Relaxed structures: Pm-3m Ba3SnO(100) on Fm-3m La(100)

1 cell of Ba3SnO(100) on 2 of La(100), with [001] along [001]; the film is strained by −3.4% and −3.4% in the plane and +2.8% along its normal. The learned potential PET-MAD placed the film on the substrate, for up to three pairs of terminations. DFT then relaxed up to 6 Å on each side of the interface, with the rest of the substrate held and the rest of the film rigid, and the same atoms of each slab alone.

The interface (9 Ba, 10 La, 3 O and 3 Sn atoms), relaxed in r2SCAN+rVV10:
25
Lattice="3.7156 3.7156 0 -3.7156 3.7156 0 0 0 40.32" pbc="T T F"
La 0.005 3.695 6.803
La 0.005 7.411 6.803
La -1.851 5.562 9.151
La 1.865 5.562 9.151
La 0 0 11.869
La 0 3.716 11.869
La 1.857 1.86 14.375
La -1.859 1.86 14.556
La 0 0.001 17.023
La 0 3.716 17.026
Sn 1.857 1.859 19.538
Ba -1.859 1.859 19.708
Ba 0 0.002 22.425
O -1.858 1.859 22.427
Ba 0 3.716 22.429
Ba -1.859 1.859 25.187
Sn 1.859 1.859 25.187
Ba -0.001 0.001 27.98
O -1.859 1.86 27.982
Ba 0 3.715 27.98
Ba 1.851 5.569 30.759
Sn -1.859 5.571 30.925
O 1.858 5.569 33.339
Ba -0.001 3.704 33.578
Ba -0.003 7.426 33.574

The strained slab of Pm-3m Ba3SnO(100) alone (9 Ba, 3 O and 3 Sn atoms), relaxed in r2SCAN+rVV10:
15
Lattice="3.7156 3.7156 0 -3.7156 3.7156 0 0 0 28" pbc="T T F"
Ba 1.854 5.576 6.886
Sn 1.855 1.86 7.464
Ba -0.003 0.003 9.946
Ba -0.003 3.718 9.947
O -1.861 1.861 10.019
Sn 1.855 1.861 12.78
Ba 1.853 5.577 12.78
O -1.862 1.861 15.575
Ba -0.003 3.717 15.573
Ba 3.711 3.719 15.573
Ba 1.847 5.571 18.352
Sn 1.853 1.857 18.518
O 1.855 5.571 20.932
Ba -0.005 3.706 21.172
Ba 3.709 3.712 21.166

The interface (9 Ba, 10 La, 3 O and 3 Sn atoms), relaxed in r2SCAN+rVV10:
25
Lattice="3.7156 3.7156 0 -3.7156 3.7156 0 0 0 40.32" pbc="T T F"
La 0.005 3.695 6.562
La 0.005 7.411 6.562
La -1.851 5.562 8.911
La 1.865 5.562 8.911
La 0 0 11.628
La 0 3.716 11.628
La 1.843 1.859 14.213
La 1.852 5.574 14.218
La -0.017 0.026 16.405
La -0.018 3.724 16.947
O -0.029 3.726 19.46
Ba 1.829 1.873 19.771
Ba 1.825 5.591 19.77
Ba -0.034 3.731 22.537
Sn 3.681 3.732 22.465
Ba 1.823 1.877 25.265
O -0.035 3.735 25.267
Ba 1.824 5.591 25.265
Ba -0.036 3.735 28.06
Sn 3.683 3.734 28.06
Ba 1.825 1.881 30.873
Ba 1.827 5.592 30.868
O -0.035 3.737 31
Sn 3.681 3.733 33.421
Ba -0.035 3.734 33.91

The strained slab of Pm-3m Ba3SnO(100) alone (9 Ba, 3 O and 3 Sn atoms), relaxed in r2SCAN+rVV10:
15
Lattice="3.7156 3.7156 0 -3.7156 3.7156 0 0 0 28" pbc="T T F"
Ba 1.814 1.874 6.858
Ba 1.815 5.589 6.854
O -0.044 3.733 7.106
Sn 3.673 3.733 9.567
Ba -0.044 3.734 9.702
Ba 1.815 1.879 12.476
O -0.043 3.737 12.478
Ba 1.816 5.593 12.476
Ba -0.044 3.737 15.271
Sn 3.675 3.736 15.271
Ba 1.817 1.883 18.084
Ba 1.819 5.594 18.079
O -0.043 3.739 18.211
Sn 3.673 3.735 20.632
Ba -0.043 3.736 21.121
